Relaxed surfaces of N3Hf4Sn2 (P-3m1)

Miller indices refer to the conventional cell with roughly a = 3.2 Å, c = 15.8 Å. A slab's termination, or an adsorbate's site, needn't be the most stable one. Unless it was free, the lattice is the bulk crystal's, which may come from another functional.

A (0001) slab (4 Hf, 3 N and 2 Sn atoms), relaxed in r2SCAN:
9
Lattice="3.2408 0 0 -1.6204 2.8066 0 0 0 27.5119" pbc="T T F"
Sn 1.62 0.936 7.382
Hf 0 0 9.933
N 0 1.871 11.185
Hf 1.62 0.936 12.418
N 0 0 13.756
Hf 0 1.871 15.094
N 1.62 0.936 16.327
Hf 0 0 17.579
Sn 0 1.871 20.13

A (01-13) slab (20 Hf, 15 N and 10 Sn atoms), relaxed in r2SCAN with the first 13 atoms held:
45
Lattice="3.2408 0 0 -1.6204 17.3185 0 0 0 25.9587" pbc="T T F"
N 1.62 1.77 10.924
Hf 0 3.376 11.101
Hf 0 12.578 12.405
N 1.62 14.184 12.582
Sn 1.62 10.032 12.751
Hf 0 15.69 12.815
N 0 0 12.979
Hf 1.62 1.629 13.144
Sn 0 7.286 13.208
N 0 3.134 13.377
Hf 1.62 4.741 13.554
Hf 1.62 13.942 14.858
N 0 15.549 15.035
Sn 1.617 7.598 7.1
Hf -0.002 10.143 7.547
N 1.619 11.625 7.64
Hf -0.001 13.107 8.035
Sn 0 4.411 8.066
N 1.62 14.69 8.101
N 0 0.43 8.404
Hf 0 16.231 8.419
Hf 1.62 1.935 8.733
Hf 1.62 11.24 9.992
Sn 0 8.575 10.055
N -0.001 12.843 10.143
Hf 1.62 14.363 10.401
Sn 1.621 5.867 10.558
N 0 15.96 10.555
Hf 0 0.267 10.72
Hf 1.62 17.052 15.239
N 1.621 1.358 15.404
Sn -0.001 11.451 15.401
Hf 0 2.956 15.558
N 1.621 4.476 15.816
Sn 1.621 8.744 15.904
Hf 0.001 6.079 15.966
Hf 0 15.383 17.225
Hf 1.621 1.088 17.539
N 1.621 16.888 17.555
N 0.001 2.628 17.858
Hf 1.621 4.212 17.923
Sn 1.62 12.907 17.892
N 0.001 5.693 18.319
Hf 1.622 7.176 18.411
Sn 0.003 9.72 18.859
